Relaxed surfaces of Cr3Ge4Al2 (C2)

Miller indices refer to the conventional cell with roughly a = 4.8 Å, b = 8.3 Å, c = 6.6 Å, beta = 90.0°. A slab's termination, or an adsorbate's site, needn't be the most stable one. Unless it was free, the lattice is the bulk crystal's, which may come from another functional.

A (001) slab (8 Al, 12 Cr and 16 Ge atoms), relaxed in r2SCAN:
36
Lattice="4.6888 0 0 0 8.1679 0 0 0 25.3056" pbc="T T F"
Ge 1.08 3.45 6.836
Ge 3.424 7.534 6.836
Al 1.115 0.693 7.061
Al 3.459 4.777 7.061
Cr 3.473 2.066 7.214
Cr 1.128 6.15 7.214
Ge 4.673 1.3 9.339
Ge 2.275 2.705 9.332
Cr 0.008 4.01 9.338
Ge 2.328 5.384 9.339
Ge 4.62 6.789 9.332
Cr 2.352 8.094 9.338
Cr 1.151 2.083 11.524
Cr 3.495 6.167 11.524
Al 3.543 0.703 11.583
Ge 3.553 3.41 11.569
Al 1.199 4.787 11.583
Ge 1.208 7.494 11.569
Al 1.168 0.703 13.722
Ge 1.159 3.41 13.736
Al 3.513 4.787 13.722
Ge 3.503 7.494 13.736
Cr 3.561 2.083 13.781
Cr 1.216 6.167 13.781
Ge 0.039 1.3 15.966
Ge 2.436 2.705 15.973
Cr 0.015 4.01 15.968
Ge 2.383 5.384 15.966
Ge 0.092 6.789 15.973
Cr 2.36 8.094 15.968
Cr 1.239 2.066 18.092
Cr 3.583 6.15 18.092
Al 3.597 0.693 18.244
Al 1.252 4.777 18.244
Ge 3.632 3.45 18.47
Ge 1.287 7.534 18.47

A (201) slab (20 Al, 30 Cr and 40 Ge atoms), relaxed in r2SCAN:
90
Lattice="8.1679 0 0 0 13.9759 0 0 0 23.9213" pbc="T T F"
Ge 4.74 5.312 6.997
Ge 0.656 12.3 6.997
Ge 5.477 0.96 7.23
Al 7.43 5.348 7.222
Cr 2.021 5.486 7.18
Ge 1.393 7.948 7.23
Al 3.346 12.336 7.222
Cr 6.105 12.474 7.18
Ge 2.708 0.804 7.328
Ge 0.655 3.246 7.334
Ge 6.792 7.792 7.328
Ge 4.739 10.234 7.334
Cr 0.015 0.778 7.495
Cr 4.099 7.766 7.495
Al 3.337 3.303 7.851
Cr 6.062 3.272 7.941
Cr 1.978 10.26 7.941
Al 7.421 10.291 7.851
Al 3.434 6.085 9.42
Cr 6.112 6.148 9.361
Ge 0.681 6.164 9.35
Cr 2.028 13.136 9.361
Al 7.517 13.073 9.42
Ge 4.765 13.152 9.35
Ge 1.434 1.655 9.586
Ge 5.518 8.643 9.586
Ge 6.788 1.548 9.657
Cr 4.116 1.588 9.712
Ge 2.704 8.536 9.657
Cr 0.032 8.576 9.712
Al 7.542 4.028 9.974
Al 3.458 11.016 9.974
Ge 4.758 4.038 10.055
Ge 0.674 11.026 10.055
Cr 2.028 4.023 10.165
Cr 6.112 11.011 10.165
Cr 2.035 6.923 11.564
Ge 4.765 6.877 11.634
Al 7.492 6.855 11.608
Al 3.408 13.843 11.608
Ge 0.681 13.865 11.634
Cr 6.119 13.911 11.564
Cr 0.071 2.352 11.961
Ge 2.782 2.352 11.961
Ge 5.504 2.352 11.961
Ge 1.42 9.34 11.961
Cr 4.155 9.34 11.961
Ge 6.866 9.34 11.961
Ge 0.681 4.815 12.287
Al 3.408 4.837 12.314
Ge 4.765 11.803 12.287
Al 7.492 11.825 12.314
Cr 6.119 4.769 12.357
Cr 2.035 11.757 12.357
Cr 2.028 0.681 13.757
Cr 6.112 7.669 13.757
Ge 4.758 0.666 13.867
Al 7.542 0.676 13.947
Ge 0.674 7.654 13.867
Al 3.458 7.664 13.947
Cr 4.116 3.116 14.209
Cr 0.032 10.104 14.209
Ge 1.434 3.049 14.335
Ge 6.788 3.156 14.264
Ge 5.518 10.037 14.335
Ge 2.704 10.144 14.264
Al 7.517 5.607 14.501
Al 3.434 12.595 14.501
Cr 2.028 5.543 14.561
Ge 4.765 5.528 14.571
Ge 0.681 12.516 14.571
Cr 6.112 12.531 14.561
Cr 6.062 1.432 15.98
Cr 1.978 8.42 15.98
Al 3.337 1.401 16.07
Al 7.421 8.389 16.07
Cr 0.015 3.926 16.427
Cr 4.099 10.914 16.427
Ge 0.655 1.458 16.587
Ge 2.708 3.899 16.594
Ge 4.739 8.446 16.587
Ge 6.792 10.887 16.594
Ge 5.477 3.744 16.691
Cr 6.105 6.206 16.741
Al 3.346 6.343 16.699
Ge 1.393 10.731 16.691
Cr 2.021 13.194 16.741
Al 7.43 13.331 16.699
Ge 0.656 6.379 16.924
Ge 4.74 13.367 16.924

A (131) slab (20 Al, 30 Cr and 40 Ge atoms), relaxed in r2SCAN with the first 26 atoms held:
90
Lattice="8.0799 0 0 0.0698 14.077 0 0 0 23.8513" pbc="T T F"
Ge 2.473 2.466 10.059
Ge 6.548 9.505 10.059
Ge 6.722 1.629 11.575
Ge 8.08 4 11.609
Cr 1.358 6.349 11.614
Ge 2.717 8.668 11.575
Ge 4.075 11.038 11.609
Cr 5.433 13.388 11.614
Cr 4.266 2.195 11.885
Al 5.602 4.606 11.865
Ge 6.965 6.961 11.871
Cr 0.261 9.233 11.885
Al 1.597 11.644 11.865
Ge 2.96 14 11.871
Cr 1.098 1.738 12.211
Cr 5.172 8.776 12.211
Al 2.478 4.043 12.265
Ge 3.831 6.392 12.276
Al 6.553 11.082 12.265
Ge 7.906 13.431 12.276
Ge 5.363 0.887 13.827
Cr 6.722 3.237 13.831
Ge 8.08 5.555 13.792
Ge 1.358 7.926 13.827
Cr 2.717 10.275 13.831
Ge 4.075 12.594 13.792
Ge 1.316 3.248 6.77
Ge 5.391 10.287 6.77
Ge 8.032 1.003 6.861
Ge 4.027 8.041 6.861
Cr 2.579 5.677 7.118
Cr 6.653 12.716 7.118
Ge 0.112 6.406 7.208
Ge 4.187 13.445 7.208
Al 6.905 3.758 7.285
Al 2.9 10.796 7.285
Cr 5.643 1.398 7.491
Cr 1.638 8.436 7.491
Al 3.778 3.261 7.719
Ge 5.11 5.592 7.746
Al 7.853 10.3 7.719
Ge 1.105 12.631 7.746
Cr 2.301 0.976 7.816
Cr 6.376 8.014 7.816
Ge 1.284 4.724 9.171
Ge 5.359 11.762 9.171
Ge 6.757 0.046 9.349
Cr 0.021 2.41 9.317
Ge 2.752 7.084 9.349
Cr 4.095 9.448 9.317
Al 4.228 0.627 9.611
Ge 5.584 3.068 9.588
Cr 6.946 5.294 9.6
Al 0.223 7.666 9.611
Ge 1.579 10.107 9.588
Cr 2.94 12.332 9.6
Cr 3.78 4.832 10.019
Cr 7.855 11.871 10.019
Al 1.106 0.079 10.057
Al 5.181 7.117 10.057
Al 2.849 1.478 14.063
Ge 4.272 3.848 14.117
Al 6.924 8.517 14.063
Ge 0.267 10.886 14.117
Cr 5.656 6.066 14.199
Cr 1.651 13.104 14.199
Cr 2.443 5.701 14.423
Cr 6.518 12.739 14.423
Ge 1.071 3.285 14.512
Ge 5.146 10.324 14.512
Al 7.862 0.871 14.579
Al 3.857 7.909 14.579
Cr 4.105 0.061 15.927
Cr 0.1 7.099 15.927
Ge 5.361 2.409 16.139
Ge 1.356 9.447 16.139
Cr 2.886 2.92 16.337
Ge 6.733 4.878 16.31
Cr 6.961 9.958 16.337
Ge 2.728 11.916 16.31
Ge 1.704 0.666 16.358
Al 4.185 5.287 16.402
Ge 5.779 7.704 16.358
Al 0.18 12.326 16.402
Cr 7.895 2.511 16.689
Cr 3.89 9.55 16.689
Ge 6.509 0.074 16.927
Al 1.281 4.875 16.854
Ge 2.504 7.112 16.927
Al 5.356 11.914 16.854

A (13-1) slab (20 Al, 30 Cr and 40 Ge atoms), relaxed in r2SCAN with the first 30 atoms held:
90
Lattice="8.0887 0 0 -0.0785 14.0669 0 0 0 24.0068" pbc="T T F"
Ge 1.361 0.077 10.212
Cr 0 2.425 10.217
Ge 6.727 4.742 10.178
Ge 5.366 7.111 10.212
Cr 4.005 9.459 10.217
Ge 2.644 11.775 10.178
Ge 3.862 1.454 11.603
Cr 2.43 3.786 11.573
Al 1.137 6.142 11.59
Ge 7.867 8.488 11.603
Cr 6.435 10.819 11.573
Al 5.142 13.176 11.59
Cr 5.659 3.265 11.945
Cr 1.575 10.298 11.945
Ge 6.949 0.944 11.967
Al 4.229 5.621 11.962
Ge 2.866 7.977 11.967
Al 0.145 12.655 11.962
Ge 1.361 1.634 12.395
Ge 0 4.003 12.429
Cr 6.727 6.351 12.434
Ge 5.366 8.667 12.395
Ge 4.005 11.036 12.429
Cr 2.644 13.384 12.434
Cr 5.152 0.678 13.79
Al 3.86 3.034 13.807
Ge 2.501 5.38 13.819
Cr 1.069 7.711 13.79
Al 7.865 10.068 13.807
Ge 6.506 12.413 13.819
Ge 2.621 0.631 7.052
Ge 6.626 7.664 7.052
Ge 5.457 0.389 7.229
Cr 1.143 2.828 7.244
Al -0.03 5.307 7.183
Ge 1.374 7.422 7.229
Cr 5.148 9.862 7.244
Al 3.975 12.34 7.183
Al 2.844 4.939 7.332
Al 6.849 11.972 7.332
Cr 4.219 2.611 7.453
Cr 0.135 9.644 7.453
Ge 7.981 0.674 7.846
Ge 6.692 3.233 7.769
Ge 3.897 7.707 7.846
Ge 2.608 10.267 7.769
Cr 5.422 5.569 8.023
Cr 1.339 12.603 8.023
Al 2.538 2.166 9.413
Ge 1.2 4.582 9.405
Cr 7.793 6.858 9.418
Al 6.543 9.2 9.413
Ge 5.205 11.616 9.405
Cr 3.709 13.892 9.418
Al 5.605 1.701 9.657
Ge 4.164 4.105 9.715
Cr 2.943 6.405 9.738
Al 1.521 8.734 9.657
Ge 0.08 11.138 9.715
Cr 6.948 13.438 9.738
Cr 0.235 0.195 14.179
Al 6.903 2.528 14.216
Ge 5.56 4.936 14.203
Cr 4.24 7.228 14.179
Al 2.819 9.561 14.216
Ge 1.477 11.969 14.203
Ge 0.07 5.561 14.597
Ge 4.075 12.595 14.597
Ge 2.631 0.942 14.723
Cr 1.361 3.257 14.662
Ge 6.636 7.976 14.723
Cr 5.366 10.291 14.662
Cr 3.745 4.521 16.001
Cr 7.75 11.554 16.001
Al 2.502 6.921 16.101
Al 6.507 13.955 16.101
Ge 5.215 2.224 16.2
Ge 1.132 9.257 16.2
Cr 6.983 4.246 16.418
Cr 2.899 11.279 16.418
Ge 0.122 1.925 16.463
Ge 4.127 8.959 16.463
Al 5.382 6.454 16.556
Al 1.298 13.487 16.556
Cr 3.978 0.059 16.78
Cr 7.983 7.092 16.78
Ge 2.598 2.374 17.051
Ge 1.361 4.795 17.077
Ge 6.603 9.407 17.051
Ge 5.366 11.829 17.077

A (20-1) slab (20 Al, 30 Cr and 40 Ge atoms), relaxed in r2SCAN:
90
Lattice="8.1679 0 0 0 13.986 0 0 0 23.8731" pbc="T T F"
Ge 0.723 1.025 6.737
Ge 4.807 8.019 6.737
Cr 6.032 0.736 6.99
Al 3.262 0.785 6.961
Cr 1.948 7.729 6.99
Al 7.346 7.778 6.961
Ge 2.799 5.274 7.309
Ge 5.543 5.526 7.25
Ge 6.883 12.267 7.309
Ge 1.459 12.519 7.25
Cr 0.077 5.387 7.529
Cr 4.161 12.38 7.529
Ge 4.712 2.863 7.825
Ge 0.628 9.856 7.825
Al 7.473 2.843 7.877
Al 3.389 9.836 7.877
Cr 2.048 2.939 7.979
Cr 6.132 9.932 7.979
Al 7.501 0.114 9.14
Al 3.417 7.107 9.14
Cr 1.989 0.111 9.329
Ge 4.76 0.195 9.262
Cr 6.072 7.104 9.329
Ge 0.676 7.188 9.262
Cr 4.133 4.628 9.629
Ge 6.783 4.645 9.618
Cr 0.05 11.621 9.629
Ge 2.699 11.638 9.618
Ge 1.436 4.709 9.707
Ge 5.52 11.702 9.707
Ge 0.634 2.116 10.135
Cr 6.123 2.198 10.12
Ge 4.718 9.109 10.135
Cr 2.039 9.191 10.12
Al 3.42 2.129 10.155
Al 7.504 9.122 10.155
Al 7.466 6.331 11.478
Ge 4.719 6.36 11.457
Al 3.382 13.324 11.478
Ge 0.635 13.353 11.457
Cr 2.008 6.286 11.574
Cr 6.092 13.279 11.574
Cr 0.068 3.839 11.937
Ge 2.754 3.839 11.937
Ge 5.503 3.839 11.937
Ge 1.419 10.832 11.937
Cr 4.152 10.832 11.937
Ge 6.838 10.832 11.937
Cr 2.008 1.392 12.299
Cr 6.092 8.385 12.299
Ge 4.719 1.318 12.416
Al 7.466 1.347 12.395
Ge 0.635 8.311 12.416
Al 3.382 8.34 12.395
Al 3.42 5.549 13.718
Ge 0.634 5.562 13.738
Al 7.504 12.542 13.718
Ge 4.718 12.555 13.738
Cr 6.123 5.48 13.753
Cr 2.039 12.473 13.753
Ge 1.436 2.969 14.166
Cr 4.133 3.05 14.244
Cr 0.05 10.043 14.244
Ge 5.52 9.962 14.166
Ge 6.783 3.033 14.255
Ge 2.699 10.026 14.255
Cr 6.072 0.574 14.544
Cr 1.989 7.567 14.544
Ge 0.676 0.49 14.611
Ge 4.76 7.483 14.611
Al 3.417 0.571 14.733
Al 7.501 7.564 14.733
Cr 2.048 4.739 15.894
Cr 6.132 11.732 15.894
Ge 4.712 4.815 16.049
Al 7.473 4.835 15.996
Ge 0.628 11.808 16.049
Al 3.389 11.828 15.996
Cr 0.077 2.291 16.344
Cr 4.161 9.284 16.344
Ge 5.543 2.152 16.623
Ge 2.799 2.404 16.564
Ge 1.459 9.145 16.623
Ge 6.883 9.397 16.564
Al 3.262 6.893 16.912
Cr 6.032 6.942 16.883
Cr 1.948 13.935 16.883
Al 7.346 13.886 16.912
Ge 0.723 6.652 17.136
Ge 4.807 13.645 17.136

A (130) slab (20 Al, 30 Cr and 40 Ge atoms), relaxed in r2SCAN with the first 36 atoms held:
90
Lattice="6.5856 0 0 -0.0162 16.2659 0 0 0 24.9037" pbc="T T F"
Ge 4.369 1.386 10.7
Cr 4.42 4.041 10.696
Al 4.362 6.797 10.694
Ge 4.361 9.519 10.7
Cr 4.412 12.174 10.696
Al 4.353 14.93 10.694
Cr 2.165 2.056 11.849
Cr 2.157 10.189 11.849
Ge 0.003 0.729 11.948
Al 2.219 4.743 11.887
Ge 2.214 7.454 11.899
Ge -0.005 8.862 11.948
Al 2.211 12.876 11.887
Ge 2.206 15.587 11.899
Ge 0 3.462 11.984
Cr -0.003 6.175 11.989
Ge -0.008 11.595 11.984
Cr -0.011 14.308 11.989
Al 4.367 2.742 13.049
Al 4.359 10.875 13.049
Ge 4.366 5.464 13.055
Cr 4.417 8.119 13.051
Ge 4.358 13.597 13.055
Cr 4.409 16.252 13.051
Al 2.224 0.688 14.241
Cr 2.163 6.134 14.203
Al 2.216 8.821 14.241
Cr 2.155 14.267 14.203
Cr 0.003 2.121 14.343
Ge 2.219 3.399 14.254
Ge 0 4.808 14.302
Ge -0.003 7.54 14.338
Cr -0.005 10.254 14.343
Ge 2.211 11.532 14.254
Ge -0.008 12.941 14.302
Ge -0.011 15.673 14.338
Ge 6.54 3.427 6.86
Ge 6.532 11.56 6.86
Ge 2.304 7.367 7.137
Ge 2.296 15.5 7.137
Ge 6.343 0.82 7.154
Ge 6.335 8.953 7.154
Cr 2.079 1.839 7.272
Al 2.238 4.539 7.253
Cr 0.041 6.2 7.296
Cr 2.071 9.972 7.272
Al 2.23 12.672 7.253
Cr 0.033 14.333 7.296
Al 4.412 2.7 8.141
Al 4.404 10.833 8.141
Ge 4.304 5.61 8.198
Ge 4.295 13.743 8.198
Cr 4.37 8.122 8.363
Cr 4.362 16.255 8.363
Ge 6.547 4.687 9.443
Ge 6.539 12.819 9.443
Al 2.208 0.59 9.586
Cr 0.011 2.083 9.606
Ge 2.24 3.343 9.594
Cr 2.12 6.078 9.56
Ge 6.555 7.528 9.576
Al 2.2 8.723 9.586
Cr 0.003 10.216 9.606
Ge 2.232 11.476 9.594
Cr 2.112 14.211 9.56
Ge 6.547 15.661 9.576
Ge 4.422 1.484 15.407
Cr 4.438 4.103 15.387
Al 4.293 6.805 15.413
Ge 4.414 9.617 15.407
Cr 4.43 12.236 15.387
Al 4.285 14.938 15.413
Cr 2.172 2.086 16.525
Cr 6.567 6.219 16.545
Cr 2.163 10.219 16.525
Cr 6.559 14.352 16.545
Al 2.295 4.778 16.673
Al 2.287 12.911 16.673
Ge 0.06 0.771 16.789
Ge 2.17 7.377 16.769
Ge 0.052 8.904 16.789
Ge 2.162 15.51 16.769
Ge 6.58 3.579 16.938
Ge 6.572 11.712 16.938
Cr 4.377 0.115 17.691
Cr 4.369 8.248 17.691
Al 4.202 2.923 17.889
Ge 4.621 5.452 17.911
Al 4.194 11.056 17.889
Ge 4.613 13.585 17.911
